Relaxed crystal structures

Co10GaB3 (Fm-3m), relaxed in r2SCAN:
{"group": "Fm-3m", "cell": {"a": 10.356}, "sites": [["Co", "32f", 0.3816, 0.3816, 0.3816], ["Co", "48h", 0, 0.1676, 0.1676], ["Ga", "8c", 0.25, 0.25, 0.25], ["B", "24e", 0.2812, 0, 0]]}

LaCo8Si5 (I4/mcm), relaxed in r2SCAN:
{"group": "I4/mcm", "cell": {"a": 7.768, "c": 11.58}, "sites": [["La", "4a", 0, 0, 0.25], ["Co", "16k", 0.0602, 0.2015, 0], ["Co", "16l", 0.1176, 0.6176, 0.323], ["Si", "4d", 0, 0.5, 0], ["Si", "16l", 0.1779, 0.6779, 0.1293]]}
